Relaxed structures: amorphous Zn62Ga22Hf16 oxide

A learned potential made each cell by melting and quenching, and DFT then relaxed it at 0 K.

A cell of the glass, with its volume free (Ga10Hf7O57Zn28), relaxed in r2SCAN+rVV10:
102
Lattice="10.5925 0 0 0 10.5925 0 0 0 10.5925" pbc="T T T"
O 2.829 6.638 0.116
O 1.221 4.412 0.336
Hf 7.447 5.74 0.462
O 7.554 9.721 0.547
Zn 1.483 0.441 0.558
O 10.164 0.014 0.666
Zn 10.587 3.034 0.839
O 3.763 3.867 0.935
O 7.291 2.128 1.026
O 4.427 0.91 1.326
O 9.015 4.572 1.341
O 2.337 9.416 1.285
O 8.352 7.243 1.468
O 1.755 2.003 1.628
Hf 2.523 5.45 1.772
Zn 0.737 8.384 1.936
O 6.393 5.076 2.007
O 5.645 8.366 1.973
Zn 4.004 9.653 2.212
Ga 3.489 2.479 2.258
Ga 8.189 3.208 2.302
Zn 6.047 1.125 2.383
O 0.885 6.432 2.397
O 9.796 2.243 2.465
Zn 9.633 6.04 2.467
Hf 7.679 8.899 2.471
Zn 9.866 0.263 2.638
Zn 5.449 6.525 2.855
O 9.688 8.881 3.013
O 7.641 0.261 3.117
O 3.539 6.653 3.065
O 2.456 3.96 3.19
Zn 0.952 2.465 3.477
O 4.899 2.397 3.572
O 4.744 10.295 3.888
O 1.522 8.82 3.986
O 7.825 3.166 4.139
O 2.49 1.286 4.189
O 7.179 8.177 4.34
Zn 5.94 3.812 4.428
O 9.146 6.092 4.354
Ga 2.657 7.459 4.473
O 10.42 0.654 4.631
Zn 8.357 1.218 4.634
Zn 10.405 7.757 4.721
O 5.908 5.73 4.82
Ga 1.506 10.443 4.847
Zn 1.984 4.646 4.907
O 0.407 3.551 5.07
Zn 5.701 9.09 5.051
Ga 7.543 6.605 5.186
Hf 4.235 1.12 5.264
Zn 9.21 4.37 5.299
O 1.398 6.484 5.445
O 4.116 7.888 5.505
O 5.623 2.585 6.138
O 3.513 4.822 6.078
O 2.743 10.15 6.243
Zn 10.56 2.185 6.291
O 8.077 0.418 6.353
Ga 4.755 6.275 6.36
O 9.952 8.439 6.502
O 5.309 10.368 6.546
O 8.07 5.997 6.815
O 3.083 1.97 6.902
O 8.964 3.224 6.872
Zn 7.343 2.22 7.062
Ga 9.53 10.105 7.11
O 5.918 7.728 7.253
O 0.351 0.706 7.378
Zn 1.874 5.804 7.352
Hf 4.293 3.48 7.515
Hf 4.037 8.926 7.479
Zn 9.581 6.967 7.689
O 5.498 5.145 7.763
Ga 2.109 0.656 7.905
O 3.353 7.039 7.851
Zn 6.747 10.284 7.969
O 0.135 5.493 8.261
Ga 6.864 6.385 8.277
Zn 9.345 3.989 8.648
O 2.865 4.441 8.687
O 2.559 9.602 8.729
O 8.715 9.929 8.78
O 7.173 1.464 8.859
O 5.171 9.715 9.183
O 4.731 2.567 9.264
O 8.357 6.991 9.314
Zn 4.099 5.997 9.404
O 7.559 4.474 9.47
O 2.32 1.491 9.631
O 9.705 2.443 9.815
Zn 4.357 0.761 9.976
Zn 6.446 2.978 9.983
O 5.848 6.678 10.041
Ga 2.634 3.297 10.142
Zn 0.685 6.048 10.06
Zn 2.208 8.409 10.172
Zn 9.133 8.558 10.235
Hf 8.56 0.864 10.269
O 0.316 7.863 10.517
Zn 5.912 8.597 10.589

A cell of the glass, with its volume free (Ga10Hf7O56Zn27), relaxed in r2SCAN+rVV10:
100
Lattice="10.7265 0 0 0 10.7265 0 0 0 10.7265" pbc="T T T"
O 9.257 3.924 0.001
Zn 4.471 6.617 0.023
O 6.216 2.708 0.141
Zn 5.769 8.861 0.225
O 0.274 6.475 0.275
Ga 9.078 2.191 0.467
O 3.788 8.436 0.633
Zn 1.934 5.336 0.66
Zn 8.233 9.787 1.039
Zn 8.103 6.245 1.144
O 2.954 0.782 1.227
O 0.11 1.87 1.199
O 3.407 4.221 1.218
O 8.094 0.977 1.393
Hf 5.542 4.295 1.356
O 7.194 8.061 1.355
Hf 0.396 8.118 1.494
O 5.544 10.272 1.518
Zn 6.213 1.307 1.559
O 4.896 6.212 2.025
Zn 3.149 2.53 2.059
O 7.313 4.786 2.203
O 9.723 9.405 2.22
Hf 3.634 9.863 2.155
O 9.563 6.917 2.441
O 5.124 2.595 2.574
O 1.697 6.406 2.564
O 1.778 9.091 2.572
Zn 6.109 7.488 2.936
O 10.424 4.063 3.044
Hf 0.081 2.101 3.184
Ga 3.461 6.457 3.211
O 4.244 8.16 3.611
O 2.032 2.778 3.711
Hf 10.697 5.837 3.734
Ga 8.928 8.44 3.655
Zn 8.119 4.041 3.854
O 3.779 10.682 4.044
O 8.969 2.201 4.075
O 7.437 7.494 4.313
Zn 0.907 9.482 4.274
O 0.642 0.605 4.41
Zn 5.328 2.295 4.409
O 3.99 5.379 4.605
O 10.506 7.915 4.738
Zn 2.503 1.206 4.829
O 8.769 9.911 4.829
Ga 8.181 0.869 5.047
O 6.581 3.852 5.03
O 9.16 5.379 5.147
O 6.347 0.921 5.22
Zn 2.467 4.117 5.158
Ga 3.944 9.196 5.169
O 1.243 5.667 5.269
O 4.077 2.934 5.907
Ga 7.932 6.61 5.893
O 2.168 8.869 5.893
Hf 5.143 4.653 6.125
Zn 1.079 7.317 6.361
Zn 9.548 9.238 6.414
O 5.02 8.803 6.545
O 2.826 0.708 6.637
Zn 10.638 4.818 6.59
Zn 6.468 1.909 6.844
O 8.425 1.122 6.957
O 6.534 6.005 6.983
O 1.679 3.834 7.078
O 8.648 7.742 7.143
Ga 1.894 10.118 7.402
Zn 2.828 2.376 7.539
O 3.866 5.671 7.474
Zn 5.026 7.221 7.691
O 0.136 9.687 7.706
Zn 9.311 2.489 7.925
O 6.072 3.494 7.915
O 9.317 4.319 7.912
O 0.644 6.274 7.962
Zn 4.985 9.92 8.1
Ga 2.247 5.255 8.362
O 5.97 0.783 8.56
Zn 7.79 0.283 8.809
Zn 7.006 5.09 8.819
O 3.118 9.675 8.784
Zn 7.907 7.969 8.905
O 5.933 8.353 9.101
O 1.18 0.893 9.194
O 3.561 2.241 9.314
Ga 5.349 2.471 9.312
O 9.328 1.347 9.507
Ga 10.489 10.377 9.452
Hf 10.101 5.313 9.615
O 1.232 4.237 9.76
O 8.313 6.306 9.83
O 2.792 6.412 9.826
O 8.7 9.58 9.759
Zn 2.353 8.273 9.91
Zn 2.918 0.508 10.048
Zn 1.068 2.452 10.29
O 5.735 5.268 10.293
O 0.721 9.174 10.551

A cell of the glass, with its volume free (Ga10Hf7O57Zn28), relaxed in r2SCAN+rVV10:
102
Lattice="10.8415 0 0 0 10.8415 0 0 0 10.8415" pbc="T T T"
O 5.886 1.349 0.11
Zn 6.068 5.691 0.398
O 7.287 7.664 0.379
Zn 1.275 7.441 0.689
O 7.957 5.25 1.046
O 3.146 0.44 1.064
O 7.568 10.558 1.124
Ga 0.702 4.252 1.191
O 2.092 2.966 1.276
Zn 8.553 3.395 1.33
Zn 3.483 9.326 1.285
Ga 3.472 4.551 1.406
O 1.905 5.626 1.529
Zn 6.293 1.064 2.048
O 4.959 5.634 1.968
Hf 7.379 8.799 2.072
O 1.865 8.565 2.197
O 5.197 8.932 2.212
O 9.264 8.045 2.324
O 10.221 3.889 2.367
O 7.115 2.807 2.639
Zn 8.635 6.178 2.577
Hf 3.083 1.64 2.691
O 4.024 3.373 2.823
Zn 5.016 7.106 3.087
Zn 0.044 8.675 3.095
Zn 5.754 4.16 3.159
O 4.831 0.793 3.442
O 6.967 7.197 3.458
O 1.485 1.592 3.778
O 7.212 10.047 3.817
Zn 0.182 3.004 3.945
Zn 2.522 8.259 4.012
Zn 5.259 9.702 4.162
O 10.254 10.07 4.241
Zn 7.822 2.545 4.37
O 8.994 5.615 4.367
Zn 10.825 5.834 4.467
O 0.861 7.492 4.706
O 4.297 7.899 4.667
Zn 0.913 0.155 4.943
O 9.56 2.181 4.885
O 5.788 5.017 4.873
Ga 8.615 9.762 4.935
O 2.579 10.036 4.92
O 1.122 4.42 4.969
Zn 4.955 1.409 5.282
Hf 7.329 6.372 5.298
O 6.64 2.267 5.873
O 8.333 8.202 5.947
O 5.083 10.403 6.171
O 3.631 2.388 6.26
Zn 4.822 4.028 6.272
Zn 4.298 6.901 6.353
Ga 9.701 1.443 6.54
Ga 3.371 9.727 6.534
O 8.468 10.818 6.546
Zn 0.942 7.7 6.619
Ga 1.71 4.688 6.653
O 7.902 4.891 6.691
O 0.565 0.822 6.812
O 6.127 6.912 6.879
O 3.426 5.273 7.041
O 2.893 8.043 7.196
Zn 6.507 0.242 7.277
Ga 7.326 3.129 7.447
O 0.369 5.877 7.523
O 10.672 8.867 7.603
Hf 2.345 1.751 7.659
O 9.243 2.781 7.74
Zn 9.54 4.85 7.695
O 1.374 3.424 7.892
Hf 8.648 8.996 7.862
O 2.52 10.515 7.988
O 5.788 4.094 8.072
Ga 6.857 5.821 8.257
O 6.857 1.665 8.572
O 8.22 7.319 8.726
O 6.927 9.82 8.823
Hf 0.6 10.215 8.919
Zn 3.925 5.376 9.069
O 3.657 1.765 9.231
Zn 2.933 8.28 9.188
O 8.28 4.919 9.276
O 9.418 10.444 9.271
Ga 0.71 5.775 9.413
O 0.872 1.313 9.452
Zn 10.231 2.63 9.493
O 5.559 6.462 9.508
Zn 5.327 2.818 9.65
O 2.389 6.445 9.678
Zn 6.05 8.353 9.817
Zn 4.447 0.226 10.244
Hf 7.766 0.596 10.161
O 0.29 4.173 10.24
O 1.404 9.049 10.236
O 4.305 9.163 10.244
Ga 8.642 6.427 10.428
O 4.399 4.253 10.636
O 10.468 6.779 10.572
Zn 2.249 1.783 10.658
O 8.869 2.11 10.782

A cell of the glass, with its volume free (Ga10Hf7O57Zn28), relaxed in r2SCAN+rVV10:
102
Lattice="10.8175 0 0 0 10.8175 0 0 0 10.8175" pbc="T T T"
Zn 7.351 0.8 0.148
Ga 8.188 7.121 0.081
Zn 1.479 10.714 0.284
Zn 5.119 5.816 0.434
Zn 9.685 9.629 0.378
O 3.206 9.729 0.44
O 1.085 1.722 0.519
Ga 10.106 2.037 0.475
O 6.378 7.197 0.49
Ga 2.522 2.844 0.925
Zn 7.844 4.233 0.858
O 6.747 2.606 1.04
O 6.28 10.195 0.951
O 9.016 0.632 1.061
O 4.058 1.778 1.246
O 8.897 8.137 1.523
Zn 0.106 4.613 1.64
O 9.435 3.212 1.726
O 1.73 6.745 1.654
Zn 2.328 8.536 1.719
O 0.554 9.622 1.664
Zn 4.59 10.814 1.712
O 4.471 4.68 1.817
Zn 7.392 9.185 2.298
O 1.782 3.742 2.39
Zn 10.468 7.489 2.451
O 7.488 5.165 2.666
Zn 2.896 5.381 2.665
Zn 5.848 3.861 2.794
Hf 8.453 1.79 3.069
O 10.453 5.684 3.108
O 2.14 0.974 3.476
O 10.313 1.121 3.533
O 2.504 9.065 3.623
Hf 0.704 10.322 3.637
O 7.785 10.739 3.563
O 6.293 8.305 3.66
O 4.87 10.639 3.661
Zn 0.95 2.572 3.763
O 6.664 2.488 3.881
Ga 8.947 4.992 3.857
Zn 6.764 6.506 4.046
O 3.356 6.586 4.115
Zn 4.32 8.471 4.11
O 10.581 8.525 4.086
Ga 3.711 1.031 4.384
O 9.149 3.26 4.429
Zn 1.687 7.55 4.597
O 3.913 2.815 4.949
O 5.811 4.978 4.915
Hf 6.511 10.108 5.048
O 8.496 6.256 5.19
Zn 4.19 5.763 5.547
O 1.033 3.263 5.584
Hf 5.937 3.079 5.708
Zn 9.934 7.548 5.691
O 0.68 10.436 5.701
O 5.121 8.798 5.941
O 6.144 1.005 6.112
O 0.901 6.855 6.101
O 3.434 0.628 6.222
Zn 9.88 3.009 6.203
O 7.944 9.545 6.269
Zn 9.648 10.449 6.369
Hf 2.665 2.684 6.699
Zn 0.809 5.12 6.672
Ga 1.974 10.632 6.945
O 7.395 3.604 6.962
Zn 8.028 5.445 7.01
O 9.43 1.379 7.161
O 4.37 6.24 7.35
Ga 5.453 7.731 7.412
O 10.111 8.698 7.389
O 4.594 3.12 7.471
O 9.884 4.662 7.452
O 2.271 4.383 7.712
O 7.117 6.995 7.731
Zn 5.277 0.951 7.789
O 1.603 1.414 7.859
Zn 8.25 8.533 7.958
O 2.266 9.341 8.247
Zn 8.065 2.355 8.272
Zn 10.714 1.248 8.664
Ga 0.514 8.738 8.74
Hf 3.955 4.817 8.77
O 5.127 8.907 8.83
O 4.21 0.769 9.346
O 6.68 1.502 9.291
Zn 10.127 4.603 9.369
Ga 3.662 9.84 9.428
O 9.607 2.598 9.613
O 0.072 10.343 9.706
O 5.653 4.37 9.849
O 0.435 7.42 9.936
O 8.252 8.76 9.884
O 3.301 3.366 10.139
O 3.423 6.26 10.102
Hf 5.154 2.47 10.449
Zn 6.249 8.879 10.354
O 8.741 5.445 10.519
Ga 1.659 6.278 10.64
O 0.764 4.656 10.661

A cell of the glass, with its volume free (Ga10Hf7O56Zn27), relaxed in r2SCAN+rVV10:
100
Lattice="10.7123 0 0 0 10.7123 0 0 0 10.7123" pbc="T T T"
Zn 5.295 0.198 0.023
O 3.89 9.243 0.185
Zn 7.973 9.771 0.277
Hf 0.399 7.738 0.392
Ga 5.742 4.534 0.549
O 9.927 6.062 0.518
O 9.033 1.013 0.709
O 7.519 4.981 0.737
Zn 2.933 2.989 0.841
Zn 5.345 8.081 0.856
O 0.956 9.619 0.945
O 1.347 1.545 0.981
O 4.066 1.331 1.147
O 9.259 8.599 1.236
Hf 8.084 6.851 1.309
O 6.817 2.295 1.418
Zn 0.136 4.584 1.399
O 6.333 9.941 1.389
Hf 2.682 10.536 1.358
O 4.552 3.987 1.856
O 1.816 3.892 2.233
O 6.447 7.342 2.382
O 0.912 7.355 2.443
Zn 5.232 2.238 2.497
O 9.933 3.234 2.48
Zn 10.275 9.754 2.484
Hf 8.427 1.883 2.559
O 3.585 9.284 2.771
Hf 0.928 2.153 3.07
Zn 3.212 4.838 3.138
O 9.001 6.244 3.147
O 3.811 6.625 3.099
O 2.219 0.592 3.202
Ga 2.495 7.877 3.241
Zn 6.589 9.681 3.219
O 10.11 0.803 3.357
O 7.411 0.584 3.842
Ga 5.436 7.046 3.919
O 7.635 3.131 4.033
Zn 7.915 4.951 3.953
Zn 3.85 10.696 4.103
O 9.793 8.966 4.24
Hf 10.434 7.06 4.318
O 4.798 1.73 4.416
O 1.067 5.493 4.626
O 5.826 8.737 4.676
O 6.444 5.785 4.81
O 1.651 2.51 4.906
O 1.681 8.054 4.951
O 3.832 4.474 5.098
Zn 9.611 10.579 5.236
Ga 3.439 2.727 5.335
Hf 6.946 1.803 5.453
Zn 2.527 6.051 5.814
O 4.266 6.916 5.826
O 3.637 10.011 5.923
Ga 5.298 5.166 6.108
O 8.731 1.319 6.184
O 9.785 6.518 6.162
Ga 1.898 9.344 6.227
Zn 0.169 4.849 6.253
Ga 4.888 8.577 6.261
O 0.566 10.565 6.489
O 6.264 3.431 6.561
O 6.173 0.356 6.699
Zn 1.19 1.704 6.716
O 3.203 2.184 7.095
Zn 4.366 0.625 7.23
O 0.154 3.247 7.281
O 8.544 9.174 7.476
O 1.688 5.512 7.559
Zn 9.366 2.106 7.812
Zn 8.942 7.244 7.761
O 2.396 8.618 7.836
O 5.333 5.478 7.933
O 5.537 8.677 8.004
Ga 6.983 9.967 7.965
Ga 6.733 4.173 8.264
Zn 10.226 9.875 8.282
Zn 1.304 7.14 8.415
O 7.955 5.718 8.547
Zn 1.147 4.003 8.804
O 10.556 0.928 8.911
O 8.15 3.064 8.918
Zn 4.05 2.57 8.968
Zn 6.243 6.881 9.042
Zn 3.655 9.308 9.036
O 4.113 0.59 9.133
O 10.437 8.089 9.107
O 7.04 0.13 9.584
O 5.694 3.373 9.726
O 2.813 3.803 9.789
Zn 3.394 5.659 9.883
Zn 8.946 4.673 9.96
Zn 7.331 1.966 10.288
O 10.601 3.571 10.304
O 1.949 6.806 10.301
O 7.205 7.862 10.433
Ga 10.561 1.678 10.591
O 5.034 6.201 10.633

A cell of the glass, with its volume free (Ga10Hf7O57Zn28), relaxed in r2SCAN+rVV10:
102
Lattice="10.6953 0 0 0 10.6953 0 0 0 10.6953" pbc="T T T"
Zn 8.437 5.615 0.109
Hf 2.823 8.222 0.085
Zn 6.299 8.696 0.171
O 2.299 10.137 0.178
Hf 4.064 0.5 0.368
O 6.73 4.395 0.364
O 10.125 10.058 0.993
Zn 8.163 10.608 0.987
O 8.074 1.828 1.063
Ga 1.317 2.569 1.094
O 9.363 7.117 1.063
O 1.836 4.373 1.237
O 9.697 4.519 1.363
O 2.901 1.751 1.506
O 4.777 5.651 1.737
Zn 5.906 2.324 1.85
O 1.962 7.262 1.764
O 4.17 8.648 1.805
O 5.404 0.435 1.888
Zn 0.413 5.835 1.922
O 7.187 9.144 1.896
O 0.034 1.867 2.264
Zn 6.623 5.357 2.304
Hf 9.076 3.091 2.44
Zn 3.489 4.15 2.361
Zn 8.535 7.894 2.729
Ga 10.661 0.035 2.767
O 7.157 3.531 2.91
Hf 3.689 7.006 3.039
Hf 5.565 9.614 3.204
O 4.531 2.83 3.253
Zn 0.926 8.251 3.288
O 1.63 10.379 3.436
Zn 3.041 1.356 3.471
O 9.832 9.159 3.517
O 7.751 6.311 3.595
O 0.086 6.433 3.761
O 2.891 5.296 3.854
O 5.304 7.737 4.021
O 9.718 3.626 4.289
O 4.273 0.056 4.442
Zn 5.979 3.428 4.418
O 2.544 7.942 4.474
O 7.015 10.085 4.56
O 9.874 0.931 4.67
Zn 9.259 5.501 4.717
O 2.019 2.459 4.834
Ga 0.187 2.484 5.129
Zn 1.498 6.358 5.146
Zn 6.458 6.551 5.143
Zn 2.64 9.757 5.074
Zn 8.023 1.086 5.222
Zn 3.373 4.144 5.42
Zn 9.892 9.751 5.394
O 5.26 4.894 5.47
O 6.619 2.174 5.68
Zn 4.966 1.208 5.931
O 0.391 8.551 6.238
Ga 6.756 9.502 6.3
O 7.724 5.148 6.358
O 10.38 5.666 6.448
O 2.604 5.616 6.635
O 6.784 7.755 6.672
O 8.443 10.255 6.75
Zn 2.187 1.718 6.855
O 3.894 2.693 6.905
O 2.54 10.529 6.863
O 0.457 2.717 7.018
Ga 6.149 4.459 7.047
Zn 10.022 7.417 7.212
O 5.478 10.45 7.206
Zn 1.142 4.601 7.298
Zn 9.006 5.087 7.731
Zn 1.353 9.197 7.795
Zn 3.673 6.596 7.92
Ga 4.012 10.03 8.227
O 6.238 3.106 8.288
O 5.427 5.732 8.285
Zn 6.944 7.105 8.449
O 3.059 8.412 8.385
Ga 8.805 10.622 8.508
Ga 4.491 2.593 8.761
O 8.993 7.155 8.765
O 10.516 9.928 8.823
O 8.765 1.675 8.916
Zn 10.359 2.996 8.982
O 3.59 1.001 9.071
O 0.874 4.702 9.168
O 8.751 4.241 9.364
Hf 7.384 2.744 9.946
O 3.943 3.925 9.928
O 8.018 9.61 9.889
O 0.978 7.833 10.008
O 0.829 2.058 10.134
O 3.484 6.375 10.064
O 4.709 9.439 10.056
Ga 2.35 4.856 10.164
Zn 0.654 0.21 10.316
Hf 9.827 8.349 10.281
Ga 5.231 5.459 10.355
O 6.605 6.871 10.366
O 5.593 1.862 10.475
